Relaxed structures from a DFT study of Ruddlesden-Popper Sr4Ti3O10 with 2 La for Sr and 2 Al for Ti in 2 formula units; lowest arrangement found, stress-free

They can include metastable forms, forms that only their symmetry keeps from distorting, and reference structures, such as a clean host or a free molecule. Many lattices were held, and may come from another functional. Learned potentials proposed many of the starting structures, and made any amorphous part.

A crystal, started in the Ruddlesden–Popper n = 3 structure (2 Al, 2 La, 20 O, 6 Sr and 4 Ti atoms), loosely relaxed in PBEsol with the lattice free:
34
Lattice="3.8415 3.8419 -0.0042 3.8462 -3.8466 0.0015 -1.9159 -1.9105 -13.9527" pbc="T T T"
O -0.063 -2.077 -13.922
Al 1.842 -1.917 -13.945
Ti 5.693 -1.927 -13.882
O 1.676 -0.014 -13.927
Sr 3.76 -3.852 -12.013
O 1.908 -1.98 -12.031
O 5.618 -1.851 -12.011
Sr 3.752 -0.007 -12.009
O -0.09 -1.869 -10.112
Ti 1.841 -1.929 -10.071
O 1.884 0.009 -10.109
O 1.792 -3.849 -10.003
O 3.768 -1.971 -10.007
Ti 5.681 -1.927 -9.969
Sr 3.77 -3.858 -8.266
Sr 3.754 -0.001 -8.208
O 1.797 -1.875 -8.084
O 1.882 1.883 -8.055
O 3.705 -3.797 -5.802
O 3.815 -0.061 -5.76
Sr 1.853 -1.928 -5.609
Sr 5.675 -1.908 -5.585
Ti 3.773 -3.855 -3.897
Al 3.76 0 -3.847
O 1.851 0.063 -3.831
O 3.82 1.905 -3.831
O 3.699 -1.912 -3.684
O 5.668 -0.064 -3.681
La 1.843 -1.909 -1.889
La 5.708 -1.937 -1.887
O 0.009 -0.102 -1.901
O 3.653 0.088 -1.911
O 3.913 -1.91 -0.135
O 5.66 0.149 -0.139

A crystal, started in the Ruddlesden–Popper n = 3 structure (AlLaSr3Ti2O10), loosely relaxed in PBEsol with the lattice free:
{"group": "Cm", "cell": {"a": 27.798, "b": 5.442, "c": 5.448, "beta": 90.07}, "sites": [["Al", "2a", 0.3596, 0.5, 0.0016], ["Al", "2a", 0.4984, 0, 0.4992], ["La", "2a", 0.2974, 0.5, 0.513], ["La", "2a", 0.4323, 0.5, 0.4956], ["O", "2a", 0.0672, 0.5, 0.5165], ["O", "2a", 0.0677, 0, 0.9849], ["O", "2a", 0.2087, 0, 0.0132], ["O", "2a", 0.2127, 0.5, 0.4908], ["O", "2a", 0.2889, 0, 0.5176], ["O", "2a", 0.2899, 0.5, 0.9718], ["O", "2a", 0.4277, 0.5, 0.0266], ["O", "2a", 0.4296, 0, 0.4798], ["O", "4b", 0.1362, 0.2508, 0.2519], ["O", "4b", 0.1398, 0.2508, 0.7507], ["O", "4b", 0.3569, 0.2581, 0.2539], ["O", "4b", 0.3629, 0.2574, 0.7479], ["O", "4b", 0.4942, 0.2512, 0.7424], ["O", "4b", 0.4994, 0.2498, 0.2552], ["Sr", "2a", 0.0653, 0.5, 0.0022], ["Sr", "2a", 0.0658, 0, 0.5008], ["Sr", "2a", 0.2011, 0, 0.4993], ["Sr", "2a", 0.2019, 0.5, 0.0041], ["Sr", "2a", 0.2975, 0, 0.998], ["Sr", "2a", 0.4309, 0, 0.9981], ["Ti", "2a", 0.135, 0.5, 0.5027], ["Ti", "2a", 0.1395, 0, 0.001], ["Ti", "2a", 0.3611, 0, 0.4989], ["Ti", "2a", 0.4982, 0.5, 0.001]]}

A crystal, started in the Ruddlesden–Popper n = 3 structure (AlLaSr3Ti2O10), loosely relaxed in PBEsol with the lattice free:
{"group": "Amm2", "cell": {"a": 5.439, "b": 5.443, "c": 27.816}, "sites": [["Al", "2a", 0, 0, 0.8608], ["Al", "2b", 0.5, 0, 0.4998], ["La", "2b", 0.5, 0, 0.7989], ["La", "2b", 0.5, 0, 0.9337], ["O", "2a", 0, 0, 0.0691], ["O", "2a", 0, 0, 0.2101], ["O", "2a", 0, 0, 0.7912], ["O", "2a", 0, 0, 0.9291], ["O", "2b", 0.5, 0, 0.2902], ["O", "2b", 0.5, 0, 0.431], ["O", "2b", 0.5, 0, 0.5686], ["O", "2b", 0.5, 0, 0.7143], ["O", "8f", 0.2507, 0.2492, 0.6394], ["O", "8f", 0.2531, 0.2422, 0.8613], ["O", "8f", 0.2565, 0.2496, 0.9981], ["Sr", "2a", 0, 0, 0.2989], ["Sr", "2a", 0, 0, 0.4323], ["Sr", "2a", 0, 0, 0.5666], ["Sr", "2a", 0, 0, 0.7034], ["Sr", "2b", 0.5, 0, 0.0671], ["Sr", "2b", 0.5, 0, 0.2025], ["Ti", "2a", 0, 0, 0.1409], ["Ti", "2a", 0, 0, 0.9995], ["Ti", "2b", 0.5, 0, 0.3625], ["Ti", "2b", 0.5, 0, 0.6364]]}

A crystal, started in the Ruddlesden–Popper n = 3 structure (AlLaSr3Ti2O10), loosely relaxed in PBEsol with the lattice free:
{"group": "C2", "cell": {"a": 5.424, "b": 27.946, "c": 5.419, "beta": 90.03}, "sites": [["Al", "2a", 0, 0.8608, 0], ["Al", "2b", 0, 0.642, 0.5], ["La", "2a", 0, 0.5738, 0], ["La", "2b", 0, 0.7988, 0.5], ["O", "2a", 0, 0.0702, 0], ["O", "2a", 0, 0.2107, 0], ["O", "2a", 0, 0.7912, 0], ["O", "2a", 0, 0.9309, 0], ["O", "2b", 0, 0.2901, 0.5], ["O", "2b", 0, 0.4319, 0.5], ["O", "2b", 0, 0.5714, 0.5], ["O", "2b", 0, 0.7134, 0.5], ["O", "4c", 0.2041, 0.503, 0.2043], ["O", "4c", 0.2107, 0.0016, 0.2899], ["O", "4c", 0.239, 0.639, 0.754], ["O", "4c", 0.2421, 0.8608, 0.7469], ["O", "4c", 0.247, 0.8607, 0.2482], ["O", "4c", 0.2482, 0.6394, 0.2549], ["Sr", "2a", 0, 0.2989, 0], ["Sr", "2a", 0, 0.4297, 0], ["Sr", "2a", 0, 0.7042, 0], ["Sr", "2b", 0, 0.0729, 0.5], ["Sr", "2b", 0, 0.2025, 0.5], ["Sr", "2b", 0, 0.9298, 0.5], ["Ti", "2a", 0, 0.1427, 0], ["Ti", "2a", 0, 0.9992, 0], ["Ti", "2b", 0, 0.3619, 0.5], ["Ti", "2b", 0, 0.5025, 0.5]]}

A crystal, started in the Ruddlesden–Popper n = 3 structure (2 Al, 2 La, 20 O, 6 Sr and 4 Ti atoms), loosely relaxed in PBEsol with the lattice free:
34
Lattice="3.8353 3.8354 0.0012 3.8384 -3.8385 0.0003 -1.9204 -1.9194 -13.9975" pbc="T T T"
Al 1.928 -1.918 -13.991
O 2.141 -0.023 -13.991
Ti -1.91 -1.915 -13.944
O 1.932 -1.943 -12.117
O 5.754 -1.896 -12.059
Sr 0.013 0.001 -12.044
La 3.853 0.003 -12.012
O 1.935 -3.857 -10.178
O -0.011 -1.97 -10.205
O 3.869 -1.866 -10.192
O 1.926 0.022 -10.21
Ti 1.932 -1.92 -10.124
Al 1.928 1.92 -10.082
Sr 0.014 0 -8.411
Sr 3.845 0.001 -8.378
O 1.923 -1.907 -8.174
O 1.932 1.907 -8.177
O 3.843 -3.825 -5.868
O 3.859 -0.011 -5.847
Sr 1.922 1.918 -5.774
Sr 1.927 -1.92 -5.738
O 4.072 -1.92 -3.854
Ti 0.007 0.002 -3.937
Ti 3.844 0.001 -3.901
O 3.622 1.921 -3.887
O 1.928 -0.264 -3.844
O 5.769 0.267 -3.822
O 0.029 -0.027 -1.949
O 3.841 0.024 -1.923
Sr 1.927 1.921 -1.872
La 1.919 -1.911 -1.841
O 3.637 -1.895 -0.043
O 5.753 -0.117 -0.031
O 1.944 0.12 -0.012

A crystal, started in the Ruddlesden–Popper n = 3 structure (2 Al, 2 La, 20 O, 6 Sr and 4 Ti atoms), relaxed in PBEsol with the lattice free:
34
Lattice="3.843 3.8429 -0.0037 3.8466 -3.8465 -0.0003 -1.9141 -1.9153 -13.9429" pbc="T T T"
O -0.008 -1.732 -13.914
O 2.116 0.026 -13.919
O 1.758 -3.857 -13.792
O 3.876 -2.094 -13.795
O 1.862 -1.84 -11.975
La 0.006 -0.009 -12.02
La 3.836 0.01 -12.027
O 2.005 1.859 -12.04
O 2.004 -3.82 -10.215
O 3.832 -1.837 -10.217
O 0.022 -1.992 -10.106
O 1.846 -0.009 -10.105
Al 1.926 -1.916 -10.04
Ti 1.931 1.92 -10.049
Sr 3.837 -3.835 -8.307
Sr 3.853 -0.007 -8.331
O 1.972 -1.955 -8.146
O 5.734 -1.874 -8.128
O 3.813 0.036 -5.862
O 0.032 -0.029 -5.833
Sr 1.925 -1.91 -5.703
Sr 1.933 1.926 -5.657
Ti 3.851 -3.836 -3.854
O 3.905 -1.913 -3.898
Ti 3.851 0.006 -3.94
O 5.764 0.059 -3.901
O 1.931 -0.049 -3.822
O 3.789 1.92 -3.82
O 3.799 -3.795 -1.891
Sr 1.931 -1.912 -1.912
Sr 5.777 -1.913 -1.905
O 3.895 -0.052 -1.899
Al 0.002 0.002 -0.003
Ti 3.842 0.007 -0.01

A crystal, started in the Ruddlesden–Popper n = 3 structure (AlLaSr3Ti2O10), relaxed in r2SCAN+rVV10 with the lattice free:
{"group": "C2", "cell": {"a": 5.443, "b": 27.947, "c": 5.444, "beta": 90.0}, "sites": [["Al", "2a", 0, 0.0008, 0], ["Al", "2b", 0, 0.3606, 0.5], ["La", "2a", 0, 0.4318, 0], ["La", "2b", 0, 0.9319, 0.5], ["O", "2a", 0, 0.0682, 0], ["O", "2a", 0, 0.2096, 0], ["O", "2a", 0, 0.7921, 0], ["O", "2a", 0, 0.9323, 0], ["O", "2b", 0, 0.293, 0.5], ["O", "2b", 0, 0.4299, 0.5], ["O", "2b", 0, 0.5685, 0.5], ["O", "2b", 0, 0.7104, 0.5], ["O", "4c", 0.2339, 0.9975, 0.2601], ["O", "4c", 0.2399, 0.4975, 0.2339], ["O", "4c", 0.2422, 0.3649, 0.7527], ["O", "4c", 0.2455, 0.6387, 0.7529], ["O", "4c", 0.2473, 0.8649, 0.7421], ["O", "4c", 0.2473, 0.1387, 0.7458], ["Sr", "2a", 0, 0.2985, 0], ["Sr", "2a", 0, 0.5685, 0], ["Sr", "2a", 0, 0.7034, 0], ["Sr", "2b", 0, 0.0688, 0.5], ["Sr", "2b", 0, 0.2051, 0.5], ["Sr", "2b", 0, 0.7992, 0.5], ["Ti", "2a", 0, 0.1385, 0], ["Ti", "2a", 0, 0.8609, 0], ["Ti", "2b", 0, 0.5009, 0.5], ["Ti", "2b", 0, 0.6415, 0.5]]}

A crystal, started in the Ruddlesden–Popper n = 3 structure (2 Al, 2 La, 20 O, 6 Sr and 4 Ti atoms), relaxed in LDA with the lattice free:
34
Lattice="3.8081 3.8079 -0.0019 3.8094 -3.8092 -0.0002 -1.9004 -1.9009 -13.825" pbc="T T T"
O -0.015 -1.716 -13.766
O 2.092 0.026 -13.769
O 1.73 -3.824 -13.714
O 3.835 -2.079 -13.715
O 1.879 -1.867 -11.873
La 0.003 -0.001 -11.915
La 3.806 0.007 -11.921
O 1.94 1.88 -11.935
O 1.978 -3.784 -10.093
O 3.793 -1.828 -10.095
O 0.021 -1.97 -10.048
Al 1.906 -1.899 -9.95
O 1.834 -0.013 -10.046
Ti 1.908 1.906 -9.958
Sr 3.813 0 -8.256
Sr 3.807 -3.802 -8.234
O 1.926 -1.916 -8.071
O 5.699 -1.881 -8.05
O 0.015 -0.011 -5.788
O 3.795 0.018 -5.817
Sr 1.906 -1.896 -5.655
Sr 1.91 1.908 -5.61
Ti 3.812 0.005 -3.906
Ti 3.812 -3.803 -3.822
O 3.888 -1.895 -3.841
O 1.912 -0.07 -3.81
O 5.709 0.08 -3.845
O 3.733 1.903 -3.806
O 3.789 -3.784 -1.876
Sr 1.908 -1.898 -1.897
Sr 5.718 -1.898 -1.891
O 3.832 -0.021 -1.889
Al 3.81 -3.806 -0.006
Ti 3.808 0.005 -0.012
